Relaxed structures: Hg0.25Zn0.75S0.375Se0.625/Hg0.3125Zn0.4375Cd0.25S0.9375Se0.0625 on Zn0.125Mg0.875S(001)

Each layer is strained to the substrate's lattice, and an alloy is one quasirandom cell.

Bulk Hg0.25Zn0.75S0.375Se0.625, strained in its (001) plane (4 Hg, 6 S, 10 Se and 12 Zn atoms), relaxed in r2SCAN+rVV10:
32
Lattice="7.9366 0 0 0 7.9366 0 0 0 11.4911" pbc="T T T"
Zn 7.887 4.066 0.701
Zn 4.002 4.005 0.755
Zn 7.906 7.83 0.799
Zn 3.993 7.866 0.845
S 1.984 7.782 2.043
Se 1.975 4.112 2.062
Se 5.949 4.003 2.194
S 5.946 7.894 2.162
Hg 2.043 1.928 3.504
Zn 5.968 1.905 3.477
Zn 2.036 6.021 3.583
Zn 5.928 6.027 3.577
S 0.006 5.991 4.731
S 7.821 1.958 4.833
S 3.995 5.978 4.955
Se 4.118 1.977 5.112
Hg 7.862 4 6.315
Zn 4.013 4.096 6.394
Zn 4.008 7.83 6.406
Hg 7.87 7.918 6.399
Se 2.059 4.126 7.848
Se 2.078 7.796 7.875
Se 5.856 3.987 8.018
Se 5.838 7.906 8.029
Hg 1.999 2.004 9.372
Zn 5.92 1.974 9.409
Zn 6.008 5.948 9.46
Zn 1.929 5.958 9.462
Se 3.977 5.961 10.816
S 7.926 5.971 10.803
Se 7.823 1.96 10.937
Se 4.071 1.951 10.981

Bulk Hg0.3125Zn0.4375Cd0.25S0.9375Se0.0625, strained in its (001) plane (4 Cd, 5 Hg, 15 S, 1 Se and 7 Zn atoms), relaxed in r2SCAN+rVV10:
32
Lattice="7.9366 0 0 0 7.9366 0 0 0 11.5016" pbc="T T T"
Hg 0.02 0.108 0.637
Hg 3.924 0.132 0.656
Zn 0.018 3.906 0.684
Cd 3.934 3.915 0.699
S 6.068 3.909 2.036
S 1.855 3.794 2.137
S 5.94 0 2.196
S 1.978 0.141 2.301
Hg 1.959 5.888 3.589
Cd 5.953 5.87 3.609
Zn 1.942 2.018 3.672
Cd 5.992 2.005 3.688
S 3.852 2.126 5.008
S 0.112 1.986 5.145
S 3.974 5.805 5.182
Se 7.919 5.965 5.335
Hg 3.979 0.044 6.489
Zn 3.952 3.9 6.511
Zn 0.028 0.142 6.577
Zn 0.014 3.847 6.55
S 1.992 3.819 7.804
S 5.944 3.83 7.788
S 6.086 0.13 7.947
S 1.88 0.136 7.957
Hg 1.943 5.892 9.241
Zn 1.959 2.026 9.294
Zn 5.982 2.031 9.282
Cd 6.012 5.899 9.26
S 3.969 2.037 10.49
S 0.005 2.147 10.621
S 3.981 5.961 10.748
S 0.009 5.829 10.894

A superlattice of the two layers (7 Cd, 13 Hg, 33 S, 15 Se and 28 Zn atoms), relaxed in r2SCAN:
96
Lattice="7.9366 0 0 0 7.9366 0 0 0 34.4844" pbc="T T T"
Zn 3.967 3.978 0.673
Zn 7.929 3.906 0.828
Zn 3.964 7.927 0.756
Zn 0.012 0.046 0.901
S 5.909 0.026 2.136
Se 2.03 4.095 2.122
S 2.034 7.821 2.093
Se 5.899 3.941 2.172
Zn 5.932 1.907 3.53
Zn 5.926 6.028 3.487
Hg 2.091 1.937 3.581
Zn 2.056 6.035 3.59
S 7.928 5.993 4.698
S 7.821 1.965 4.846
S 4.024 5.977 4.95
Se 4.137 1.976 5.194
Hg 7.858 4.02 6.317
Zn 4.025 4.117 6.415
Zn 4.021 7.799 6.423
Hg 7.869 7.906 6.391
Se 2.063 4.131 7.862
Se 2.08 7.792 7.878
Se 5.861 3.989 8.045
Se 5.847 7.905 8.043
Hg 2.041 2.001 9.382
Zn 5.916 1.967 9.433
Zn 1.957 5.964 9.474
Zn 5.999 5.955 9.473
S 7.934 5.972 10.782
Se 7.84 1.944 10.925
Se 3.989 5.977 10.866
Se 4.086 1.935 11.038
Zn 7.893 4.066 12.143
Zn 4.031 4.007 12.282
Zn 7.909 7.809 12.269
Zn 4.016 7.861 12.436
Se 1.953 4.119 13.521
S 1.943 7.759 13.56
Se 6.009 4.008 13.693
S 6.026 7.868 13.714
Hg 1.876 1.937 14.944
Zn 6.074 1.913 14.983
Zn 1.958 5.984 15.085
Zn 5.989 5.989 15.144
S 3.946 5.973 16.326
Se 4.082 1.977 16.359
S 7.819 2.079 16.514
S 0.034 5.857 16.45
Zn 7.926 3.98 17.888
Cd 3.934 4.033 17.956
Hg 3.906 7.904 18.008
Hg 7.93 7.927 17.95
S 6.071 4.006 19.297
S 1.834 3.831 19.367
S 5.938 7.896 19.524
S 1.949 0.109 19.604
Zn 1.93 2.04 20.924
Cd 5.986 2.05 20.897
Hg 1.931 5.856 20.913
Cd 5.953 5.87 20.983
S 3.851 2.143 22.258
S 0.094 2.003 22.403
S 3.949 5.812 22.498
Se 7.924 5.967 22.673
Hg 3.973 0.079 23.77
Zn 3.946 3.893 23.801
Zn 0.022 0.173 23.865
Zn 0.008 3.833 23.854
S 1.989 3.817 25.097
S 5.936 3.832 25.083
S 1.875 0.141 25.248
S 6.08 0.133 25.238
Hg 1.947 5.892 26.542
Zn 1.955 2.028 26.586
Zn 5.982 2.034 26.576
Cd 6.01 5.9 26.568
S 3.965 2.044 27.774
S 0.007 2.159 27.914
S 3.978 5.955 28.059
S 0.012 5.807 28.205
Hg 0.025 0.106 29.407
Hg 3.909 0.147 29.446
Zn 0.025 3.888 29.523
Cd 3.929 3.898 29.505
S 6.057 3.867 30.862
S 5.942 0.055 30.952
S 1.873 3.767 30.986
S 1.969 0.165 31.086
Cd 5.924 5.909 32.31
Hg 1.983 5.91 32.362
Zn 1.958 1.982 32.543
Cd 5.99 1.98 32.554
S 3.859 1.978 33.93
S 4.002 5.962 33.944
S 0.119 1.962 34.016
Se 7.883 5.961 34.022
